Relaxed point defects in BiYTe3 (R3m)

Each is one defect in a periodic cell, named by the atoms that it adds and removes. Nearby atoms may have rearranged, and its site needn't be the most stable one. Unless it was free, the lattice is the bulk crystal's, which may come from another functional.

One Bi vacancy (Bi11Te36Y12, net moment 1 μB), relaxed in r2SCAN+rVV10:
59
Lattice="6.5512 -11.347 0 2.1837 8.8254 10.4455 -19.6535 3.7823 0" pbc="T T T"
Bi -0.033 -7.632 0.027
Bi -6.534 -3.818 0.004
Bi -13.085 -0.006 0
Bi -8.73 -0.023 0.02
Bi -8.862 -7.667 0.175
Te 0.104 -0.083 0.408
Te -15.277 -1.321 1.632
Te 2.198 -8.845 1.676
Te -13.074 -5.147 1.734
Te -8.729 -5.074 1.692
Te 0.037 -5.06 1.652
Te -4.34 -5.037 1.673
Te -10.911 -1.285 1.678
Te -6.518 -1.272 1.669
Te -2.121 -1.238 1.73
Te -13.106 2.523 1.688
Te -8.753 2.511 1.698
Te 2.163 -6.304 4.74
Te 6.525 -6.284 4.702
Te -8.728 -2.481 4.744
Te -4.325 -2.486 4.69
Te 0.019 -2.497 4.724
Te 4.348 -2.536 4.689
Te -10.913 1.28 4.739
Te -6.55 1.265 4.736
Te -2.166 1.279 4.73
Te -8.735 5.044 4.738
Te -13.107 5.09 4.747
Te 2.189 1.324 4.755
Y -2.167 -3.773 6.335
Y 2.177 -3.789 6.343
Y 6.552 -3.763 6.345
Y -4.349 0.024 6.349
Y 0.019 0.019 6.35
Y 4.37 -0.048 6.288
Y -13.062 7.63 6.331
Y -8.735 0.033 6.386
Y -10.926 3.79 6.379
Y -6.572 3.764 6.381
Y -2.206 3.789 6.359
Y 2.166 3.864 6.354
Te -13.178 2.572 8.218
Te -2.166 -1.252 8.267
Te -6.518 -1.228 8.268
Te 2.195 -1.239 8.266
Te -8.752 2.526 8.301
Te -4.363 2.518 8.282
Te 0.01 2.56 8.286
Te -10.91 6.33 8.268
Te -6.561 6.306 8.29
Te -2.184 6.318 8.272
Te -15.272 6.412 8.327
Te -17.484 10.147 8.294
Bi -15.247 8.636 10.332
Bi -2.215 1.264 10.44
Bi -13.049 4.923 10.417
Bi -8.686 4.986 10.421
Bi 0.052 5.033 10.413
Bi -2.138 8.816 10.425
